Relaxed structures: AgHg2GaSe4

In AgHg2GaSe4, a fraction x of the Se atoms was replaced by S. Every composition used one cell of 8 atoms with 4 of these sites, and the atoms and the lattice relaxed.

AgHg2GaSe4 (I-42m), relaxed in PBEsol (VASP):
{"group": "I-42m", "cell": {"a": 6.02, "c": 11.741}, "sites": [["Ag", "2a", 0, 0, 0], ["Ga", "2b", 0, 0, 0.5], ["Hg", "4d", 0, 0.5, 0.25], ["Se", "8i", 0.2376, 0.2376, 0.6148]]}

AgHg2GaSe4 (I-42m), relaxed in HSE06 (VASP):
{"group": "I-42m", "cell": {"a": 6.1, "c": 11.729}, "sites": [["Ag", "2a", 0, 0, 0], ["Ga", "2b", 0, 0, 0.5], ["Hg", "4d", 0, 0.5, 0.25], ["Se", "8i", 0.2331, 0.2331, 0.6159]]}

AgHg2GaSe3S (Cm), relaxed in PBEsol (VASP):
{"group": "Cm", "cell": {"a": 8.413, "b": 8.427, "c": 7.122, "beta": 125.55}, "sites": [["Ag", "2a", 0.0262, 0, 0.0116], ["Ga", "2a", 0.4949, 0, 0.0031], ["Hg", "4b", 0.4911, 0.2472, 0.4928], ["S", "2a", 0.387, 0, 0.2352], ["Se", "2a", 0.3499, 0.5, 0.222], ["Se", "4b", 0.3799, 0.2394, 0.7712]]}

AgHg2GaSe3S (Cm), relaxed in HSE06 (VASP):
{"group": "Cm", "cell": {"a": 8.541, "b": 8.54, "c": 7.152, "beta": 126.0}, "sites": [["Ag", "2a", 0.0218, 0, 0.0094], ["Ga", "2a", 0.4952, 0, 0.0043], ["Hg", "4b", 0.4933, 0.2468, 0.4936], ["S", "2a", 0.3905, 0, 0.236], ["Se", "2a", 0.3462, 0.5, 0.2259], ["Se", "4b", 0.3798, 0.2345, 0.7686]]}

AgHg2GaSe2S2 (Fmm2), relaxed in PBEsol (VASP):
{"group": "Fmm2", "cell": {"a": 8.287, "b": 8.356, "c": 11.467}, "sites": [["Ag", "4a", 0, 0, 0.0128], ["Ga", "4a", 0, 0, 0.5025], ["Hg", "8b", 0.25, 0.25, 0.2425], ["S", "8d", 0.2315, 0, 0.6143], ["Se", "8c", 0, 0.2406, 0.3856]]}

AgHg2GaSe2S2 (Fmm2), relaxed in HSE06 (VASP):
{"group": "Fmm2", "cell": {"a": 8.438, "b": 8.465, "c": 11.437}, "sites": [["Ag", "4a", 0, 0, 0.0098], ["Ga", "4a", 0, 0, 0.504], ["Hg", "8b", 0.25, 0.25, 0.2433], ["S", "8d", 0.2272, 0, 0.6155], ["Se", "8c", 0, 0.2353, 0.3843]]}

AgHg2GaSeS3 (Cm), relaxed in PBEsol (VASP):
{"group": "Cm", "cell": {"a": 8.262, "b": 8.209, "c": 6.967, "beta": 125.8}, "sites": [["Ag", "2a", 0.0125, 0, 0.9863], ["Ga", "2a", 0.4922, 0, 0.9983], ["Hg", "4b", 0.4993, 0.2472, 0.5079], ["S", "2a", 0.3828, 0, 0.2336], ["S", "4b", 0.381, 0.2331, 0.7722], ["Se", "2a", 0.3519, 0.5, 0.2217]]}

AgHg2GaSeS3 (Cm), relaxed in HSE06 (VASP):
{"group": "Cm", "cell": {"a": 8.376, "b": 8.351, "c": 6.991, "beta": 126.19}, "sites": [["Ag", "2a", 0.0102, 0, 0.99], ["Ga", "2a", 0.491, 0, 0.9963], ["Hg", "4b", 0.0009, 0.2536, 0.5069], ["S", "2a", 0.3871, 0, 0.2346], ["S", "4b", 0.3809, 0.2285, 0.7693], ["Se", "2a", 0.348, 0.5, 0.2265]]}

AgHg2GaS4 (I-42m), relaxed in PBEsol (VASP):
{"group": "I-42m", "cell": {"a": 5.759, "c": 11.169}, "sites": [["Ag", "2a", 0, 0, 0], ["Ga", "2b", 0, 0, 0.5], ["Hg", "4d", 0, 0.5, 0.25], ["S", "8i", 0.2342, 0.2342, 0.6139]]}
